Relaxed structures from a DFT study of Cl on C's site next to N on C's site in SiC (P63mc); 4H polytype

They can include metastable forms, forms that only their symmetry keeps from distorting, and reference structures, such as a clean host or a free molecule. Many lattices were held, and may come from another functional. Learned potentials proposed many of the starting structures, and made any amorphous part.

A supercell with the defect (46 C, 1 Cl, 1 N and 48 Si atoms), relaxed in r2SCAN:
96
Lattice="9.2337 5.3311 0 -9.2337 5.3311 0 0 5.3311 10.0772" pbc="T T T"
Si 1.499 2.611 0.004
Si -6.183 5.277 0.033
Si -3.06 5.405 -0.001
Si 0.055 5.39 0.013
Si 1.596 8.02 0.043
Si -1.53 2.984 0.09
Si 5.41 5.14 0.14
Si 3.074 5.102 0.172
Si 0.593 10.297 0.252
C 4.601 7.973 1.84
C 1.512 2.647 1.901
C -1.555 2.681 1.898
C -6.121 5.346 1.92
C -3.081 5.342 1.886
C -0.019 5.337 1.9
C 6.087 5.353 1.883
C -4.641 8 1.89
C -1.558 8.015 1.881
C 1.539 7.95 1.929
C -0.042 10.674 1.948
C 2.992 5.287 2.02
Si -0.014 1.765 2.533
Si -4.618 4.442 2.506
Si -1.552 4.472 2.524
Si -6.162 7.098 2.535
Si -3.098 7.121 2.507
Si -0.006 7.113 2.521
Si 3.054 7.077 2.536
Si 6.126 7.109 2.508
Si -1.578 9.797 2.491
Si 1.556 9.759 2.457
Si 1.484 4.42 2.572
Si 4.567 4.435 2.558
C -1.54 4.444 4.405
C -6.162 7.109 4.428
C -3.084 7.112 4.398
C -0.009 7.114 4.414
C 3.081 7.105 4.423
C 6.15 7.114 4.399
C -4.619 9.775 4.433
C -1.549 9.792 4.397
C 1.553 9.774 4.414
C 4.617 9.758 4.401
C -0.008 12.442 4.422
C 1.521 4.422 4.45
Si -3.09 5.324 4.986
Si 0.003 5.33 5.018
Si 3.071 5.331 5.044
Si -4.622 8.009 5.021
Si -1.546 8.023 4.992
Si 1.541 8.012 5.026
Si 4.612 7.992 5.039
Si 7.687 7.997 5.032
Si -3.081 10.675 5.033
Si 0.013 10.663 5.029
Si 3.083 10.658 5.045
Si -7.703 7.984 5.062
C 0.008 5.331 6.91
C -4.605 8.04 6.888
C -1.536 8.028 6.901
C 1.537 8.008 6.912
C 4.614 7.999 6.922
C -6.16 10.673 6.924
C -3.065 10.689 6.919
C 0.021 10.678 6.934
C 6.159 10.663 6.876
C -1.546 13.342 6.917
C 1.543 13.324 6.942
C 3.131 10.677 6.963
Si -1.535 6.237 7.278
Si -6.151 8.897 7.545
Si -3.075 8.925 7.535
Si 0.017 8.908 7.546
Si 6.141 8.889 7.547
Si 4.679 11.628 7.508
Si 1.541 6.237 7.555
Si 3.074 8.88 7.562
Si -4.618 11.555 7.566
Si -1.524 11.573 7.558
Si 1.585 11.551 7.6
Si -0.002 14.208 7.558
N 4.986 11.863 9.207
Cl -1.488 6.228 9.449
C 1.553 6.224 9.414
C 3.005 8.761 9.439
C -6.098 8.859 9.414
C 0.016 8.929 9.45
C 6.087 8.905 9.43
C -3.051 8.986 9.437
C -0.005 14.146 9.42
C -4.62 11.526 9.455
C 1.662 11.525 9.499
C -1.511 11.598 9.455
Si -4.558 8.059 10.018
Si -4.667 13.276 10.067
Si -1.561 13.379 10.068

A supercell with the defect (46 C, 1 Cl, 1 N and 48 Si atoms), relaxed in HSE06:
96
Lattice="9.2337 5.3311 0 -9.2337 5.3311 0 0 5.3311 10.0772" pbc="T T T"
Si 1.499 2.609 0.005
Si -6.181 5.279 0.031
Si 0.057 5.391 0.012
Si 1.597 8.017 0.042
Si -1.53 2.982 0.089
Si 5.41 5.147 0.137
Si 3.074 5.099 0.173
Si 0.594 10.295 0.254
C 4.6 7.973 1.839
C 1.511 2.648 1.901
C -1.555 2.681 1.899
C -6.122 5.347 1.919
C -3.082 5.342 1.887
C -0.019 5.336 1.9
C 6.085 5.352 1.883
C -4.641 8.002 1.889
C -1.559 8.014 1.881
C 1.538 7.951 1.929
C 2.992 5.285 2.022
C -0.042 10.674 1.951
Si -0.014 1.765 2.533
Si -4.619 4.441 2.505
Si -1.553 4.472 2.525
Si -6.163 7.099 2.535
Si -3.098 7.121 2.507
Si -0.008 7.113 2.521
Si 3.054 7.077 2.535
Si 6.125 7.109 2.508
Si -1.579 9.797 2.491
Si 1.556 9.759 2.46
Si 1.483 4.419 2.573
Si 4.567 4.435 2.562
C -1.54 4.444 4.405
C -6.162 7.109 4.428
C -3.085 7.112 4.398
C -0.01 7.113 4.414
C 3.081 7.105 4.423
C 6.15 7.114 4.4
C -4.619 9.775 4.435
C -1.55 9.792 4.397
C 1.553 9.774 4.415
C 4.616 9.757 4.4
C -0.009 12.442 4.423
C 1.521 4.422 4.452
Si -3.091 5.324 4.985
Si 0.003 5.33 5.018
Si 3.07 5.331 5.044
Si -4.622 8.009 5.021
Si -1.546 8.023 4.992
Si 1.541 8.011 5.025
Si 4.612 7.991 5.039
Si 7.687 7.997 5.032
Si -3.081 10.675 5.034
Si 0.013 10.663 5.029
Si 3.083 10.658 5.045
Si -7.703 7.983 5.062
C 0.008 5.331 6.91
C -4.605 8.042 6.888
C -1.536 8.029 6.9
C 1.537 8.007 6.912
C 4.613 7.999 6.922
C -6.16 10.673 6.924
C -3.065 10.689 6.919
C 0.022 10.679 6.935
C 6.158 10.663 6.875
C -1.546 13.342 6.917
C 1.543 13.323 6.943
C 3.131 10.677 6.963
Si -1.535 6.238 7.276
Si -6.151 8.897 7.545
Si -3.075 8.925 7.536
Si 0.017 8.908 7.546
Si 6.14 8.889 7.547
Si 4.68 11.629 7.508
Si 1.541 6.237 7.555
Si 3.074 8.88 7.563
Si -4.618 11.555 7.565
Si -1.523 11.573 7.559
Si 1.586 11.551 7.6
Si -0.002 14.208 7.558
N 4.994 11.869 9.203
Cl -1.488 6.231 9.448
C 1.553 6.222 9.415
C 3.005 8.759 9.439
C -6.099 8.861 9.414
C 0.017 8.929 9.45
C 6.085 8.906 9.431
C -3.049 8.988 9.437
C -0.003 14.143 9.421
C -4.618 11.525 9.454
C 1.666 11.523 9.5
C -1.509 11.598 9.455
Si -4.557 8.06 10.015
Si -3.059 10.737 10.076
Si -4.667 13.275 10.065
Si -1.561 13.379 10.068

A supercell with the defect (46 C, 1 Cl, 1 N and 48 Si atoms), relaxed in PBEsol:
96
Lattice="9.2337 5.3311 0 -9.2337 5.3311 0 0 5.3311 10.0772" pbc="T T T"
Si 1.5 2.614 0.007
Si -6.168 5.289 0.023
Si -3.055 5.405 0.003
Si 0.053 5.387 0.015
Si 1.592 8.001 0.034
Si -1.532 3.009 0.101
Si 5.427 5.14 0.141
Si 3.076 5.112 0.164
Si 0.561 10.314 0.24
C 4.599 7.973 1.841
C 1.512 2.649 1.902
C -1.554 2.678 1.905
C -6.132 5.343 1.912
C -3.085 5.342 1.888
C -0.017 5.34 1.901
C 6.092 5.353 1.884
C -4.641 8.001 1.889
C -1.559 8.014 1.883
C 1.536 7.962 1.921
C 2.995 5.29 2.017
C -0.036 10.67 1.95
Si -0.016 1.765 2.535
Si -4.621 4.442 2.503
Si -1.553 4.472 2.52
Si -6.164 7.098 2.533
Si -3.1 7.119 2.508
Si -0.008 7.114 2.522
Si 3.055 7.08 2.533
Si 6.129 7.109 2.511
Si -1.578 9.798 2.494
Si 1.554 9.762 2.479
Si 1.484 4.422 2.572
Si 4.569 4.436 2.556
C -1.538 4.443 4.404
C -6.162 7.107 4.426
C -3.084 7.112 4.4
C -0.008 7.114 4.415
C 3.082 7.104 4.42
C 6.15 7.114 4.401
C -4.618 9.775 4.432
C -1.548 9.792 4.398
C 1.555 9.774 4.416
C 4.616 9.757 4.398
C -0.006 12.44 4.423
C 1.522 4.421 4.451
Si -3.089 5.322 4.983
Si 0.002 5.33 5.019
Si 3.071 5.33 5.041
Si -4.622 8.008 5.02
Si -1.546 8.022 4.996
Si 1.543 8.008 5.026
Si 4.613 7.991 5.039
Si 7.689 7.997 5.031
Si -3.08 10.675 5.034
Si 0.012 10.663 5.031
Si 3.085 10.657 5.046
Si -7.702 7.983 5.062
C 0.008 5.33 6.913
C -4.609 8.04 6.888
C -1.538 8.03 6.905
C 1.539 8.007 6.911
C 4.614 7.997 6.921
C -6.161 10.674 6.923
C -3.065 10.688 6.92
C 0.022 10.677 6.934
C 6.155 10.657 6.874
C -1.544 13.34 6.917
C 1.542 13.322 6.942
C 3.13 10.675 6.961
Si -1.54 6.236 7.283
Si -6.154 8.898 7.545
Si -3.079 8.923 7.538
Si 0.018 8.904 7.546
Si 6.143 8.886 7.545
Si 4.677 11.625 7.503
Si 1.54 6.237 7.554
Si 3.076 8.88 7.56
Si 1.583 11.549 7.596
Si -4.618 11.555 7.563
Si -1.523 11.571 7.558
Si -0.002 14.207 7.556
N 4.993 11.865 9.206
C 1.554 6.221 9.416
C 3.01 8.763 9.436
C -6.111 8.865 9.419
C 0.023 8.927 9.446
C 6.095 8.904 9.429
C -3.061 8.989 9.435
C 0.002 14.141 9.423
Cl -1.489 6.216 9.462
C -4.618 11.528 9.453
C 1.663 11.521 9.496
C -1.507 11.597 9.455
Si -4.565 8.062 10.023
Si -4.662 13.281 10.067
Si -1.56 13.376 10.07

A supercell with the defect (46 C, 1 Cl, 1 N and 48 Si atoms), relaxed in RPBE:
96
Lattice="9.2337 5.3311 0 -9.2337 5.3311 0 0 5.3311 10.0772" pbc="T T T"
Si 1.5 2.614 0.006
Si -6.174 5.285 0.027
Si -3.056 5.405 0.001
Si 0.056 5.388 0.013
Si 1.593 8.008 0.037
Si -1.531 3.003 0.099
Si 5.423 5.132 0.147
Si 3.08 5.111 0.165
Si 0.576 10.306 0.246
C 4.599 7.974 1.843
C 1.512 2.65 1.901
C -1.554 2.678 1.905
C -6.127 5.345 1.916
C -3.084 5.342 1.888
C -0.017 5.339 1.9
C 6.095 5.353 1.886
C -4.64 8.001 1.889
C -1.559 8.014 1.883
C 1.536 7.958 1.925
C 2.994 5.292 2.018
C -0.04 10.673 1.95
Si -0.015 1.766 2.535
Si -4.619 4.442 2.505
Si -1.552 4.472 2.521
Si -6.163 7.099 2.534
Si -3.099 7.12 2.508
Si -0.008 7.113 2.522
Si 3.055 7.081 2.535
Si 6.128 7.109 2.511
Si -1.577 9.797 2.495
Si 1.554 9.762 2.47
Si 1.484 4.422 2.571
Si 4.569 4.437 2.554
C -1.539 4.444 4.404
C -6.162 7.108 4.426
C -3.084 7.112 4.4
C -0.009 7.114 4.415
C 3.082 7.105 4.422
C 6.15 7.114 4.401
C -4.618 9.775 4.431
C -1.548 9.792 4.399
C 1.553 9.774 4.413
C 4.616 9.757 4.399
C -0.007 12.441 4.423
C 1.522 4.422 4.45
Si -3.09 5.323 4.984
Si 0.002 5.331 5.018
Si 3.071 5.331 5.041
Si -4.622 8.009 5.019
Si -1.546 8.022 4.995
Si 1.542 8.01 5.025
Si 4.613 7.992 5.039
Si 7.688 7.997 5.031
Si -3.081 10.675 5.034
Si 0.013 10.663 5.03
Si 3.083 10.658 5.044
Si -7.702 7.983 5.062
C 0.009 5.329 6.912
C -4.608 8.04 6.888
C -1.537 8.03 6.905
C 1.538 8.008 6.909
C 4.614 7.998 6.921
C -6.16 10.674 6.923
C -3.066 10.689 6.92
C 0.022 10.678 6.934
C 6.155 10.658 6.876
C -1.545 13.34 6.916
C 1.543 13.323 6.942
C 3.129 10.675 6.959
Si -1.537 6.236 7.281
Si -6.153 8.898 7.544
Si -3.078 8.923 7.537
Si 0.018 8.906 7.545
Si 6.143 8.886 7.546
Si 4.674 11.624 7.502
Si 1.541 6.238 7.553
Si 3.075 8.88 7.558
Si -4.618 11.555 7.565
Si -1.523 11.572 7.558
Si 1.584 11.55 7.598
Si -0.002 14.207 7.556
N 4.975 11.857 9.212
C 1.552 6.225 9.413
C 3.009 8.764 9.434
C -6.107 8.863 9.416
C 0.022 8.928 9.446
C 6.097 8.902 9.429
C -3.059 8.985 9.435
C -0.002 14.141 9.421
Cl -1.492 6.217 9.461
C -4.619 11.527 9.454
C 1.666 11.524 9.497
C -1.507 11.596 9.455
Si -4.565 8.061 10.024
Si -4.663 13.281 10.066
Si -1.56 13.375 10.069
